Relaxed structures: Cmcm TlI(010) on 4H SiC(10-10)

4 cells of TlI(010) on 3 of SiC(10-10), with [100] along [1-210]; the film is strained by +0.4% and −3.5% in the plane and +0.9% along its normal. The learned potential PET-MAD placed the film on the substrate, for up to three pairs of terminations. DFT then relaxed up to 6 Å on each side of the interface, with the rest of the substrate held and the rest of the film rigid, and the same atoms of each slab alone.

The interface (84 C, 24 I, 84 Si and 24 Tl atoms), relaxed in r2SCAN+rVV10:
216
Lattice="9.2219 0 0 0 10.0628 0 0 0 50.4" pbc="T T F"
C 1.535 0.694 6.695
C 4.609 0.694 6.695
C 7.683 0.694 6.695
Si 1.536 2.399 6.756
Si 4.61 2.399 6.756
Si 7.684 2.399 6.756
C 3.072 3.258 7.313
C 6.146 3.258 7.313
C 9.22 3.258 7.313
Si 3.072 9.985 7.304
Si 6.146 9.985 7.304
Si 9.22 9.985 7.304
C 3.071 8.194 7.541
C 6.146 8.194 7.541
C 9.22 8.194 7.541
Si 3.072 5.066 7.61
Si 6.146 5.066 7.61
Si 9.22 5.066 7.61
C 1.536 5.689 8.347
C 4.61 5.689 8.347
C 7.684 5.689 8.347
Si 1.535 7.62 8.275
Si 4.609 7.62 8.275
Si 7.683 7.62 8.275
C 3.073 0.627 9.221
C 6.147 0.627 9.221
C 9.221 0.627 9.221
Si 0 2.467 9.256
Si 3.074 2.467 9.256
Si 6.148 2.467 9.256
Si 1.536 0.002 10.092
Si 4.61 0.002 10.092
Si 7.684 0.002 10.092
C 1.536 3.169 10.08
C 4.61 3.169 10.08
C 7.684 3.169 10.08
C 1.536 8.179 10.129
C 4.61 8.179 10.129
C 7.684 8.179 10.129
Si 1.537 5.047 10.152
Si 4.611 5.047 10.152
Si 7.685 5.047 10.152
C -0.001 5.664 10.997
C 3.073 5.664 10.997
C 6.147 5.664 10.997
Si 0 7.579 10.99
Si 3.074 7.579 10.99
Si 6.148 7.579 10.99
C 1.537 0.625 11.886
C 4.611 0.625 11.886
C 7.685 0.625 11.886
Si 1.537 2.516 11.886
Si 4.611 2.516 11.886
Si 7.685 2.516 11.886
Si 0 0.001 12.773
Si 3.074 0.001 12.773
Si 6.148 0.001 12.773
C 0 3.147 12.773
C 3.074 3.147 12.773
C 6.148 3.147 12.773
Si 0 5.033 12.773
Si 3.074 5.033 12.773
Si 6.148 5.033 12.773
C 0 8.178 12.773
C 3.074 8.178 12.773
C 6.148 8.178 12.773
C 1.537 5.656 13.661
C 4.611 5.656 13.661
C 7.685 5.656 13.661
Si 1.537 7.548 13.661
Si 4.611 7.548 13.661
Si 7.685 7.548 13.661
C 0 0.625 14.548
C 3.074 0.625 14.548
C 6.148 0.625 14.548
Si 0 2.516 14.548
Si 3.074 2.516 14.548
Si 6.148 2.516 14.548
Si 1.537 0.001 15.435
Si 4.611 0.001 15.435
Si 7.685 0.001 15.435
C 1.537 3.147 15.435
C 4.611 3.147 15.435
C 7.685 3.147 15.435
Si 1.537 5.033 15.435
Si 4.611 5.033 15.435
Si 7.685 5.033 15.435
C 1.537 8.178 15.435
C 4.611 8.178 15.435
C 7.685 8.178 15.435
C 0 5.656 16.323
C 3.074 5.656 16.323
C 6.148 5.656 16.323
Si 0 7.548 16.323
Si 3.074 7.548 16.323
Si 6.148 7.548 16.323
C 1.537 0.625 17.21
C 4.611 0.625 17.21
C 7.685 0.625 17.21
Si 1.537 2.516 17.21
Si 4.611 2.516 17.21
Si 7.685 2.516 17.21
Si 0 0.001 18.098
Si 3.074 0.001 18.098
Si 6.148 0.001 18.098
C 0 3.147 18.098
C 3.074 3.147 18.098
C 6.148 3.147 18.098
Si 0 5.033 18.098
Si 3.074 5.033 18.098
Si 6.148 5.033 18.098
C 0 8.178 18.098
C 3.074 8.178 18.098
C 6.148 8.178 18.098
C 1.537 5.656 18.985
C 4.611 5.656 18.985
C 7.685 5.656 18.985
Si 1.537 7.548 18.985
Si 4.611 7.548 18.985
Si 7.685 7.548 18.985
C 3.084 0.631 19.87
C 6.147 0.633 19.883
C 9.211 0.631 19.871
Si 3.079 2.537 19.873
Si 6.148 2.537 19.889
Si 9.216 2.537 19.873
Si 4.616 0 20.75
C 1.537 3.152 20.712
Si 1.537 10.057 20.695
Si 7.678 0.002 20.751
C 4.611 3.145 20.766
C 7.685 3.145 20.767
Si 1.538 5.034 20.775
Si 4.613 5.035 20.782
Si 7.683 5.035 20.781
C 1.536 8.179 20.764
C 4.621 8.183 20.788
C 7.675 8.184 20.788
Si 3.08 7.507 21.625
Si 9.216 7.506 21.625
C 0 5.639 21.671
C 3.075 5.64 21.674
C 6.148 5.652 21.659
Si 6.148 7.517 21.696
C 1.535 0.659 22.466
Si 1.536 2.6 22.503
C 4.627 0.65 22.559
C 7.667 0.65 22.563
Si 4.603 2.575 22.593
Si 7.692 2.575 22.596
Si 0.011 0.002 23.237
Si 3.062 0.004 23.236
C 0.032 3.135 23.381
C 3.042 3.134 23.379
C 6.147 3.176 23.419
Si 6.146 10.055 23.436
Si 6.149 5.035 23.51
C 3.079 8.241 23.455
C 9.217 8.239 23.457
Si 3.102 4.983 23.559
Si 9.195 4.984 23.55
C 6.146 8.214 23.568
Si 1.539 7.439 24.045
C 1.536 5.715 24.24
C 4.621 5.688 24.287
C 7.679 5.688 24.288
Si 4.579 7.459 24.308
Si 7.714 7.458 24.305
Tl 1.525 1.569 25.381
Tl 6.125 1.801 25.381
Tl 6.121 5.444 26.733
I 4.031 8.401 26.7
I 8.239 8.413 26.696
Tl 1.361 5.488 26.918
I 3.931 2.744 27.265
I 8.312 2.698 27.279
I 1.548 9.94 29.881
I 6.166 9.939 30.073
I 6.165 4.958 30.338
I 1.563 4.905 30.364
Tl 3.875 2.317 30.657
Tl 8.45 2.32 30.673
Tl 3.858 7.517 30.674
Tl 8.464 7.514 30.685
Tl 3.861 4.914 33.323
Tl 8.472 4.914 33.323
Tl 3.861 9.946 33.323
Tl 8.472 9.946 33.323
I 1.555 2.398 33.781
I 6.166 2.398 33.781
I 1.555 7.43 33.781
I 6.166 7.43 33.781
I 3.86 4.915 36.657
I 8.471 4.915 36.657
I 3.86 9.946 36.657
I 8.471 9.946 36.657
Tl 1.555 2.399 37.117
Tl 6.166 2.399 37.117
Tl 1.555 7.43 37.117
Tl 6.166 7.43 37.117
Tl 1.527 4.908 39.841
Tl 6.138 4.908 39.841
Tl 1.527 9.939 39.841
Tl 6.138 9.939 39.841
I 3.83 2.389 40.287
I 8.441 2.389 40.287
I 3.83 7.42 40.287
I 8.441 7.42 40.287
I 1.554 4.929 43.166
I 6.165 4.929 43.166
I 1.554 9.961 43.166
I 6.165 9.961 43.166
Tl 3.86 2.407 43.596
Tl 8.471 2.407 43.596
Tl 3.86 7.438 43.596
Tl 8.471 7.438 43.596

The strained slab of Cmcm TlI(010) alone (24 I and 24 Tl atoms), relaxed in r2SCAN+rVV10:
48
Lattice="9.2219 0 0 0 10.0628 0 0 0 30.24" pbc="T T F"
Tl 1.545 4.876 6.747
Tl 6.161 4.877 6.749
Tl 1.549 9.907 6.742
Tl 6.157 9.908 6.747
I 3.851 2.37 7.183
I 8.464 2.361 7.181
I 3.851 7.395 7.187
I 8.463 7.403 7.185
I 1.544 4.881 10.063
I 6.159 4.883 10.068
I 1.546 9.914 10.06
I 6.159 9.914 10.063
Tl 3.85 2.368 10.509
Tl 8.463 2.366 10.508
Tl 3.849 7.396 10.51
Tl 8.463 7.399 10.51
Tl 3.857 4.881 13.226
Tl 8.468 4.881 13.226
Tl 3.857 9.912 13.226
Tl 8.468 9.912 13.226
I 1.551 2.365 13.684
I 6.162 2.365 13.684
I 1.551 7.396 13.684
I 6.162 7.396 13.684
I 3.856 4.881 16.56
I 8.467 4.881 16.56
I 3.856 9.912 16.56
I 8.467 9.912 16.56
Tl 1.551 2.365 17.019
Tl 6.162 2.365 17.019
Tl 1.551 7.397 17.019
Tl 6.162 7.397 17.019
Tl 1.523 4.874 19.743
Tl 6.133 4.874 19.743
Tl 1.523 9.906 19.743
Tl 6.133 9.906 19.743
I 3.826 2.356 20.189
I 8.437 2.356 20.189
I 3.826 7.387 20.189
I 8.437 7.387 20.189
I 1.55 4.896 23.068
I 6.161 4.896 23.068
I 1.55 9.927 23.068
I 6.161 9.927 23.068
Tl 3.856 2.373 23.498
Tl 8.467 2.373 23.498
Tl 3.856 7.405 23.498
Tl 8.467 7.405 23.498
